Relaxed surfaces of TeSiAg2O6 (R3)

Miller indices refer to the conventional cell with roughly a = 5.0 Å, c = 16.3 Å. A slab's termination, or an adsorbate's site, needn't be the most stable one. Unless it was free, the lattice is the bulk crystal's, which may come from another functional.

A (0001) slab (6 Ag, 18 O, 3 Si and 3 Te atoms), relaxed in r2SCAN+rVV10 with the first 12 atoms held:
30
Lattice="4.967 0 0 -2.4835 4.3016 0 0 0 30.6738" pbc="T T F"
Ag 0 0 12.122
Ag 0 2.868 12.876
O 1.447 0.161 14.288
O 4.104 1.173 14.288
O 1.899 2.968 14.288
Te 2.484 1.434 15.292
Si 0 0 15.372
O 3.497 0.186 16.369
O 0.896 1.18 16.369
O 3.057 2.936 16.369
Ag 0 2.868 17.798
Ag 2.484 1.434 18.552
Ag 0 0 7.467
O 1.946 0.088 8.594
O 3.918 1.641 8.594
O 1.586 2.573 8.594
Te 0 2.868 9.628
Si 2.484 1.434 9.656
O 3.072 0.076 10.683
O 1.013 1.603 10.683
O 3.365 2.623 10.683
O -0.595 1.53 19.982
O 1.456 3.021 19.982
O -0.861 4.052 19.982
Te 0 0 20.998
Si 0 2.868 21.048
O 0.53 1.509 22.069
O -1.442 3.088 22.069
O 0.911 4.006 22.069
Ag 2.484 1.434 23.185

A (2-1-16) slab (12 Ag, 36 O, 6 Si and 6 Te atoms), relaxed in r2SCAN+rVV10 with the first 20 atoms held:
60
Lattice="8.0693 0 0 -3.0574 8.0415 0 0 0 24.2442" pbc="T T F"
Ag -0.752 2.782 10.938
O 3.611 4.368 10.939
O 0.17 6.029 11.097
O 2.165 1.102 11.228
O 4.714 2.064 11.181
Si 3.042 2.691 11.163
Te 1.967 5.35 11.216
O 2.905 7.042 11.27
O 1.446 3.511 11.437
Ag 5.767 5.261 11.435
O 6.669 0.929 12.808
Ag -0.752 7.384 12.807
O 3.228 2.589 12.966
O 4.714 6.666 13.05
Si 3.042 7.293 13.032
Te 5.024 1.91 13.085
O 5.962 3.602 13.139
O 2.165 5.704 13.097
O 4.503 0.071 13.306
Ag 0.756 1.821 13.304
O 5.405 4.479 6.749
O 7.166 0.32 6.779
Ag 4.997 6.518 6.833
O 0.322 3.006 6.925
O 1.548 0.87 7.46
O -0.207 5.754 7.53
Ag 2.368 7.124 7.53
Si -0.105 1.458 7.616
Te -1.096 4.056 7.631
O 6.386 2.306 8.064
Ag 3.472 4.392 8.196
O 0.584 7.744 9.006
Te 2.011 0.734 9.313
O 0.155 1.331 9.319
O 1.614 5.441 9.287
Si -0.066 6.114 9.311
O 2.898 2.454 9.397
O -0.96 4.537 9.452
O -1.603 6.944 9.548
Ag 5.811 0.675 9.728
Ag 2.256 4.005 14.628
O -1.415 5.533 14.715
O 3.232 7.226 14.846
O 0.983 0.181 14.906
O -0.305 3.304 14.902
Si 6.055 3.875 14.906
O 5.266 2.239 14.958
Te 5.017 6.5 14.973
O 4.469 4.666 15.197
Ag 1.275 7.715 15.83
O 1.661 2.224 16.265
Si 1.138 0.458 16.579
O 6.234 3.65 16.732
Ag 3.901 2.376 16.794
Te -0.03 3.026 16.763
O 5.351 6.935 16.804
O 2.599 0.148 17.24
O -0.245 1.231 17.321
Ag -0.145 6.137 17.615
O 0.674 4.224 17.942

A (2-1-13) slab (10 Ag, 30 O, 5 Si and 5 Te atoms), relaxed in r2SCAN+rVV10 with the first 16 atoms held:
50
Lattice="6.3594 0 0 1.9398 8.3816 0 0 0 25.4738" pbc="T T F"
O 4.834 3.557 10.869
O 4.134 0.324 10.977
Ag 0.986 2.715 11.448
Ag 7.318 5.665 11.751
O 3.421 4.93 12.208
O 4.231 8.119 12.367
O 2.965 2.155 12.622
Si 3.86 0.579 12.723
O 5.282 1.651 12.849
Te 4.435 3.389 12.755
O 6.773 7.524 13.144
O 6.074 4.291 13.252
Ag 2.925 6.682 13.723
Ag 0.959 1.25 14.026
O 3.421 0.515 14.483
O 4.231 3.704 14.642
O 1.598 4.96 7.122
O 0.823 0.486 7.181
Ag 2.269 6.927 7.23
O 3.18 2.084 7.99
Ag 6.023 6.056 8.027
Si 1.783 1.058 8.302
Te 2.378 3.796 8.327
O 0.872 2.661 8.393
O 4.838 8.02 8.599
O 4.058 4.694 8.661
Ag 5.265 1.639 9.364
O 1.423 0.898 9.981
O 2.27 4.177 10.167
O 2.995 6.551 10.327
Si 3.865 5.002 10.462
O 5.323 6.024 10.498
Te 4.465 7.772 10.482
O 4.867 6.146 14.93
Si 5.752 4.587 15.005
Te 6.36 7.336 15.017
O 7.203 5.637 15.157
O 6.817 3.173 15.354
O 8.028 8.253 15.479
Ag 3.036 2.276 16.034
O 5.356 4.447 16.78
O 6.23 7.732 16.922
Si 5.9 0.202 17.135
O 1.022 1.283 17.103
Te 6.45 2.956 17.202
O 5.039 1.676 17.487
Ag 4.245 7.489 17.739
O 2.135 7.596 18.227
Ag 1.522 5.63 18.335
O 1.049 3.614 18.604
